Relaxed point defects in Ba3CaSn2O6 (P-3m1)

Each is one defect in a periodic cell, named by the atoms that it adds and removes. Nearby atoms may have rearranged, and its site needn't be the most stable one. Unless it was free, the lattice is the bulk crystal's, which may come from another functional.

Sn in place of one O atom (Ba18Ca6O35Sn13, charge +2), loosely relaxed in r2SCAN:
72
Lattice="9.1741 5.2967 0 0 10.5934 0 0 0 14.1349" pbc="T T T"
Sn 6.074 7.029 0.97
Sn 2.984 12.313 1.025
Sn 9.101 12.322 1.051
O 4.711 5.829 1.954
O 2.675 3.404 2.108
O 7.637 6.412 2.136
O 1.602 6.495 2.05
O 5.73 8.661 2.142
O 4.617 11.723 2.129
O 7.836 11.187 2.208
O 1.664 11.271 2.184
O 8.852 14.026 2.167
Ba 9.134 8.732 2.504
Ba 6.104 13.984 2.541
Ba 2.962 8.821 2.578
Ca 2.881 5.221 3.43
Ca 9.094 5.292 3.529
Ca 6.019 10.515 3.458
Ba 5.689 6.562 4.184
Ba 3.153 12.224 4.396
Ba 9.169 12.453 4.436
O 0.996 4.686 4.636
O 4.45 4.14 4.861
O 7.406 4.548 4.911
O 3.138 7.117 4.859
O 4.39 9.89 4.915
O 6.336 12.337 4.919
O 1.456 9.594 4.962
O 0 1.982 5.143
Sn 7.552 8.526 5.802
Sn 3.046 8.833 5.993
Sn 6.055 14.066 5.975
Sn 0.981 3.551 6.278
Ba 0.031 10.53 7.137
Ba 3.322 5.519 7.187
Ba 5.955 10.878 7.314
Sn 3.104 1.829 8.116
Sn 0.03 7.081 8.097
Sn 6.257 7.206 8.156
O 3.16 3.562 9.15
O 1.589 1.035 9.194
O 4.802 6.244 9.161
O 1.558 6.27 9.156
O 7.719 6.379 9.202
O 0.051 8.8 9.194
O 6.01 8.885 9.181
O 4.548 11.623 9.348
O 7.744 11.557 9.255
Ba 6.116 3.532 9.743
Ba 0.066 3.57 9.702
Ba 3.075 8.891 9.735
Ca 0.039 0.042 10.608
Ca 3.098 5.332 10.599
Ca 6.147 10.634 10.675
Ba 3.068 1.822 11.507
Ba 0.041 7.122 11.488
Ba 6.174 7.121 11.519
O 1.444 4.416 11.91
O 0.057 1.828 12.018
O 4.625 4.327 11.975
O 7.565 4.452 11.955
O 3.099 7.151 11.961
O 7.67 9.582 11.983
O 1.579 9.656 11.984
O 4.531 9.713 12.019
O 6.205 12.436 12.048
Sn 0.022 3.543 13.084
Sn 6.135 3.566 13.105
Sn 3.062 8.831 13.104
Ba 3.011 5.282 14.058
Ba 6.104 10.572 14.096
Ba 9.155 15.869 14.1

Sn in place of one Ba atom (Ba17Ca6O36Sn13, charge +2), loosely relaxed in r2SCAN:
72
Lattice="9.1741 5.2967 0 0 10.5934 0 0 0 14.1349" pbc="T T T"
Ba 3.043 5.222 0.032
Sn 6.034 7.026 1.001
Sn 3.089 12.325 1.024
Sn 0.007 6.914 1.144
O 1.727 6.606 2.117
O 7.807 6.703 2.064
O 6.169 8.779 2.119
O 1.846 11.067 2.051
O 4.752 11.667 2.074
O 3.112 3.425 2.156
O 8.708 13.899 2.218
O 4.797 6.073 2.264
O 8.194 10.726 2.344
Ba 5.953 3.566 2.643
Sn 8.26 8.685 2.633
Ba 3.122 8.823 2.627
Ca 0.01 0.033 3.439
Ca 2.885 5.242 3.564
Ca 6.077 10.676 3.596
O 0.44 2.417 3.863
Ba 3.066 12.333 4.345
Ba 0.08 7.17 4.529
Ba 5.834 6.961 4.565
O 7.521 9.157 4.583
O 7.44 4.797 4.938
O 3.157 7.196 4.945
O 4.426 9.896 4.94
O 6.455 12.489 4.89
O 4.488 4.204 4.971
O 1.454 9.695 4.952
O 1.231 4.869 5.213
Sn 0.025 3.359 5.674
Sn 6.143 3.589 6.008
Sn 3.006 8.917 6.046
Ba 3.029 5.328 7.149
Ba 6.06 10.618 7.156
Ba 9.114 15.793 7.234
Sn 3.001 1.747 8.124
Sn 6.079 7.043 8.168
Sn 9.152 12.357 8.171
O 2.682 3.446 9.21
O 7.723 6.482 9.246
O 5.799 8.766 9.214
O 1.711 11.226 9.247
O 7.847 11.174 9.196
O 4.666 11.768 9.175
O 4.78 5.949 9.292
O 1.578 6.468 9.281
O 8.821 14.037 9.285
Ba 6.079 3.525 9.723
Ba 3.042 8.798 9.724
Ba 9.145 8.793 9.734
Ca 6.102 10.574 10.613
Ca 3.019 5.268 10.657
Ca 9.153 15.869 10.669
Ba 3.034 1.751 11.53
Ba 6.083 7.03 11.532
Ba 9.161 12.324 11.567
O 4.473 4.075 12.008
O 7.416 4.641 12.046
O 3.35 7.097 12.033
O 4.364 9.924 12.007
O 6.417 12.411 12.011
O 0.289 1.795 12.113
O 1.287 4.604 12.139
O 1.424 9.363 12.066
O 7.537 9.375 12.069
Sn 3.081 8.789 13.122
Sn 6.095 14.111 13.103
Sn 9.132 8.78 13.189
Ba 6.076 10.607 14.038
Ba 0.056 10.518 14.113

Sn in place of one Ba atom (Ba17Ca6O36Sn13, charge +1, atomic moments summing to 0.8 μB), loosely relaxed in r2SCAN:
72
Lattice="9.1741 5.2967 0 0 10.5934 0 0 0 14.1349" pbc="T T T"
Ba 3.022 5.249 0.046
Ba 0.031 10.56 0.009
Sn 6.087 7.036 1.038
Sn 3.064 12.332 1.031
Sn 9.15 12.262 1.121
O 4.727 11.67 2.046
O 1.689 6.605 2.132
O 1.821 11.1 2.089
O 3.101 3.432 2.157
O 4.778 6.064 2.228
O 7.761 6.591 2.15
O 6.178 8.762 2.171
O 8.727 13.98 2.156
O 7.996 10.994 2.283
Ba 5.978 3.544 2.631
Ba 3.116 8.819 2.636
Sn 8.402 8.703 2.672
Ca 2.923 5.259 3.549
Ca 9.163 15.877 3.489
Ca 6.056 10.671 3.572
O 0.329 2.127 4.324
Ba 3.011 1.761 4.363
Ba 5.947 6.966 4.519
Ba 0.022 7.094 4.476
O 7.577 9.273 4.619
O 3.263 7.158 4.942
O 1.431 9.538 4.949
O 4.394 9.923 4.95
O 6.442 12.462 4.921
O 4.491 4.177 4.955
O 7.423 4.73 4.979
O 1.288 4.799 5.162
Sn 9.153 8.736 5.835
Sn 6.112 3.552 6.034
Sn 3.023 8.867 6.036
Ba 3.055 5.317 7.119
Ba 6.066 10.615 7.127
Ba 9.132 15.826 7.173
Sn 2.999 1.754 8.111
Sn 9.156 12.354 8.149
Sn 6.09 7.052 8.154
O 2.684 3.447 9.207
O 7.733 6.486 9.229
O 5.782 8.77 9.206
O 1.725 11.211 9.232
O 7.846 11.199 9.197
O 4.668 11.779 9.159
O 8.814 14.056 9.231
O 4.798 5.944 9.275
O 1.597 6.489 9.254
Ba 6.077 3.525 9.712
Ba 3.042 8.803 9.726
Ba 9.138 8.806 9.685
Ca 3.033 5.276 10.639
Ca 6.098 10.587 10.61
Ca 9.157 15.869 10.652
Ba 6.095 7.036 11.525
Ba 3.048 12.343 11.516
Ba 9.172 12.34 11.546
O 0.318 1.808 12.042
O 4.47 4.067 12.006
O 7.409 4.649 12.033
O 3.376 7.104 12.03
O 7.535 9.37 12.009
O 4.363 9.941 12.007
O 6.437 12.416 12.012
O 1.288 4.627 12.064
O 1.416 9.367 12.058
Sn 6.097 3.52 13.104
Sn 3.077 8.801 13.108
Sn 9.145 8.793 13.129
Ba 6.131 10.602 14.087

Sn in place of one Ca atom (Ba18Ca5O36Sn13, charge +2), loosely relaxed in r2SCAN:
72
Lattice="9.1741 5.2967 0 0 10.5934 0 0 0 14.1349" pbc="T T T"
Sn 6.212 7.004 1.093
Sn 0 7.174 1.094
Sn 2.957 12.299 1.096
O 2.983 3.423 2.162
O 4.715 6.168 2.163
O 1.482 6.302 2.158
O 6.183 8.72 2.159
O 4.47 11.48 2.159
O 7.712 11.574 2.163
O 7.713 6.15 2.31
O 1.478 11.427 2.324
O 9.172 14.193 2.315
Ba 3.091 8.798 2.599
Ba 9.164 8.875 2.615
Ba 6.074 14.094 2.603
Ca 3.058 5.293 3.535
Ca 6.119 10.589 3.534
Sn 9.172 15.886 3.535
Ba 0.002 7.007 4.454
Ba 6.078 7.08 4.46
Ba 3.101 12.374 4.464
O 7.703 15.034 4.746
O 9.166 6.988 4.753
O 1.463 9.736 4.758
O 1.469 4.303 4.909
O 4.717 4.424 4.909
O 2.986 7.164 4.909
O 7.698 9.593 4.916
O 4.459 9.712 4.902
O 6.167 12.462 4.909
Sn 0.001 3.412 5.975
Sn 2.961 8.881 5.975
Sn 6.215 14.178 5.976
Ba 3.062 5.289 7.102
Ba 6.117 10.591 7.102
Ba 9.17 5.299 7.179
Sn 0 7.057 8.103
Sn 6.115 7.06 8.101
Sn 3.058 12.357 8.1
O 3.066 3.462 9.204
O 1.477 6.207 9.197
O 4.648 6.203 9.205
O 7.59 6.209 9.205
O 0.006 8.757 9.212
O 6.123 8.759 9.205
O 1.591 11.499 9.211
O 4.535 11.505 9.195
O 7.707 11.498 9.207
Ba 6.106 3.53 9.704
Ba 3.057 8.827 9.715
Ba 9.17 8.825 9.708
Ca 3.059 5.294 10.602
Ca -0.001 10.592 10.602
Ca 6.114 10.59 10.601
Ba 0.006 7.057 11.503
Ba 6.116 7.06 11.498
Ba 3.063 12.354 11.496
O 1.468 4.387 11.998
O 4.637 4.378 12.008
O 7.58 4.383 11.99
O 3.052 7.125 12
O 9.166 7.127 11.992
O 1.581 9.675 11.999
O 4.526 9.684 12
O 7.695 9.678 12.006
O 6.107 12.423 11.999
Sn 3.058 8.825 13.101
Sn 9.173 8.828 13.099
Sn 6.114 14.122 13.103
Ba 0.002 10.586 14.023
Ba 3.056 5.297 14.102
Ba 6.114 10.592 14.103

Sn in place of one Ca atom (Ba18Ca5O36Sn13, charge +1, atomic moments summing to 0.5 μB), loosely relaxed in r2SCAN:
72
Lattice="9.1741 5.2967 0 0 10.5934 0 0 0 14.1349" pbc="T T T"
Sn 2.981 1.721 1.068
Sn 6.184 7.018 1.071
Sn 9.172 12.443 1.071
O 2.978 3.426 2.162
O 4.718 6.156 2.17
O 1.489 6.306 2.156
O 6.186 8.722 2.165
O 4.468 11.472 2.159
O 7.707 11.572 2.166
O 7.7 6.16 2.272
O 1.491 11.434 2.286
O 9.167 14.177 2.281
Ba 3.079 8.806 2.606
Ba 9.165 8.866 2.625
Ba 6.081 14.1 2.607
Ca 3.055 5.291 3.534
Sn -0.001 10.59 3.534
Ca 6.118 10.59 3.535
Ba 0.006 7.015 4.447
Ba 6.093 7.074 4.458
Ba 3.092 12.374 4.457
O 9.172 7.003 4.788
O 1.476 9.729 4.796
O 7.689 15.03 4.782
O 1.473 4.302 4.908
O 4.715 4.428 4.909
O 2.98 7.161 4.903
O 7.69 9.587 4.916
O 4.456 9.722 4.896
O 6.178 12.459 4.906
Sn 0.001 3.44 6
Sn 2.989 8.865 5.998
Sn 6.192 14.164 6.002
Ba 3.06 5.289 7.09
Ba 9.171 5.296 7.149
Ba 6.117 10.59 7.091
Sn 3.061 1.767 8.096
Sn 6.114 7.061 8.097
Sn 9.172 12.351 8.099
O 3.057 3.461 9.212
O 1.483 6.215 9.197
O 4.655 6.196 9.209
O 7.593 6.21 9.204
O 0.011 8.754 9.214
O 6.128 8.757 9.21
O 1.598 11.497 9.215
O 4.532 11.498 9.198
O 7.705 11.502 9.211
Ba 6.113 3.537 9.713
Ba 3.051 8.828 9.72
Ba 9.163 8.822 9.714
Ca 3.058 5.294 10.602
Ca -0.001 10.59 10.602
Ca 6.115 10.592 10.602
Ba 0.009 7.064 11.491
Ba 6.12 7.056 11.488
Ba 3.061 12.347 11.493
O 1.469 4.383 11.991
O 4.64 4.385 12.006
O 7.574 4.389 11.989
O 3.046 7.127 11.995
O 9.163 7.13 11.989
O 1.579 9.674 12
O 4.52 9.69 11.995
O 7.689 9.67 12.006
O 6.116 12.423 11.993
Sn 0.001 3.534 13.103
Sn 3.06 8.824 13.106
Sn 6.112 14.119 13.108
Ba 3.058 5.294 14.113
Ba 6.114 10.594 14.114
Ba 9.173 15.884 14.054
